Relaxed point defects in FeMo20Si42 (Immm)

Each is one defect in a periodic cell, named by the atoms that it adds and removes. Nearby atoms may have rearranged, and its site needn't be the most stable one. Unless it was free, the lattice is the bulk crystal's, which may come from another functional.

One interstitial H atom (Fe2HMo40Si84), relaxed in r2SCAN with the lattice free:
127
Lattice="9.6059 0 0 -14.4089 -11.2004 -3.9039 -28.8177 -22.402 -23.4203" pbc="T T T"
Si -35.198 -32.026 -26.065
Si -32.043 -32.026 -26.065
Si -38.424 -31.994 -26.041
Si -36.816 -30.405 -24.717
Si -33.621 -30.396 -24.722
Si -30.426 -30.405 -24.717
Si -33.621 -27.199 -24.709
Si -30.421 -27.203 -24.714
Si -27.214 -27.203 -24.714
Mo -35.222 -28.806 -23.427
Mo -32.02 -28.806 -23.427
Mo -28.818 -28.8 -23.427
Mo -32.016 -25.601 -23.425
Mo -28.818 -25.608 -23.424
Mo -25.619 -25.601 -23.425
Si -30.394 -23.976 -22.162
Si -27.241 -23.976 -22.162
Si -33.621 -27.2 -22.146
Si -30.422 -27.204 -22.141
Si -27.213 -27.204 -22.141
Si -24.015 -24.009 -22.137
Si -32.013 -25.597 -20.816
Si -28.818 -25.607 -20.82
Si -25.622 -25.597 -20.816
Si -28.818 -22.403 -20.807
Si -25.612 -22.403 -20.82
Si -22.418 -22.403 -20.82
Mo -30.414 -23.994 -19.513
Mo -27.221 -23.994 -19.513
Mo -24.015 -24.004 -19.524
Mo -24.015 -20.798 -19.525
Mo -20.806 -20.811 -19.525
Mo -17.617 -20.811 -19.525
Si -19.212 -22.384 -18.251
Si -25.598 -22.375 -18.244
Si -22.431 -22.375 -18.244
Si -22.407 -19.204 -18.237
Si -19.212 -19.197 -18.231
Si -16.017 -19.204 -18.237
Si -24.015 -20.786 -16.908
Si -20.788 -20.825 -16.883
Si -17.635 -20.825 -16.883
Si -20.815 -17.606 -16.91
Si -17.608 -17.606 -16.91
Si -14.409 -17.607 -16.905
Mo -25.598 -22.404 -15.62
Mo -22.431 -22.404 -15.62
Fe -19.212 -22.348 -15.583
Mo -22.411 -19.204 -15.619
Mo -19.212 -19.196 -15.619
Mo -16.012 -19.204 -15.619
Mo -19.212 -16.008 -15.622
Mo -16.011 -16.002 -15.621
Mo -12.807 -16.002 -15.621
Si -24.015 -20.787 -14.325
Si -20.794 -20.818 -14.348
Si -17.629 -20.818 -14.348
Si -20.815 -17.607 -14.333
Si -17.609 -17.607 -14.333
Si -14.409 -17.608 -14.338
Si -17.621 -14.424 -14.347
Si -14.409 -14.433 -14.347
Si -11.196 -14.424 -14.347
Si -22.408 -19.207 -13.001
Si -19.212 -19.2 -13.006
Si -16.016 -19.207 -13.001
Si -19.212 -16.009 -12.995
Si -16.017 -16.012 -13.005
Si -12.801 -16.012 -13.005
Si -16.139 -12.802 -13.029
Si -12.679 -12.802 -13.029
Si -9.606 -12.809 -13.01
H -14.409 -12.732 -12.476
Mo -20.813 -17.604 -11.715
Mo -17.611 -17.604 -11.715
Mo -14.409 -17.591 -11.717
Mo -17.609 -14.404 -11.715
Mo -14.409 -14.393 -11.722
Mo -11.209 -14.404 -11.715
Si -19.212 -16.011 -10.426
Si -16.017 -16.006 -10.424
Si -12.801 -16.006 -10.424
Si -16.009 -12.774 -10.426
Si -12.809 -12.774 -10.426
Si -9.606 -12.809 -10.419
Si -17.607 -14.399 -9.094
Si -14.409 -14.403 -9.1
Si -11.211 -14.399 -9.094
Si -11.199 -11.197 -9.099
Si -8.012 -11.197 -9.099
Si -4.803 -11.2 -9.092
Mo -16.003 -12.79 -7.81
Mo -12.814 -12.79 -7.81
Mo -9.606 -12.801 -7.812
Mo -9.606 -9.598 -7.812
Mo -6.397 -9.61 -7.811
Mo -3.209 -9.61 -7.811
Si -11.203 -11.2 -6.516
Si -8.009 -11.2 -6.516
Si -4.803 -11.2 -6.526
Si -7.998 -8.006 -6.523
Si -4.803 -8 -6.517
Si -1.608 -8.006 -6.523
Si -9.606 -9.593 -5.198
Si -6.38 -9.626 -5.173
Si -3.226 -9.626 -5.173
Si -6.408 -6.403 -5.194
Si -3.198 -6.403 -5.194
Si 0 -6.405 -5.189
Fe -14.409 -11.201 -3.907
Mo -11.191 -11.201 -3.908
Mo -8.02 -11.201 -3.908
Mo -8.002 -8.002 -3.909
Mo -4.803 -7.994 -3.909
Mo -1.604 -8.002 -3.909
Mo -4.803 -4.802 -3.908
Mo -1.6 -4.796 -3.91
Mo 1.6 -4.796 -3.91
Si -6.407 -6.399 -2.621
Si -3.199 -6.399 -2.621
Si 0 -6.402 -2.627
Si -3.195 -3.194 -2.619
Si 0 -3.204 -2.613
Si 3.196 -3.194 -2.619
Si -1.577 -1.574 -1.269
Si 1.577 -1.574 -1.269
Si 4.803 -1.607 -1.295
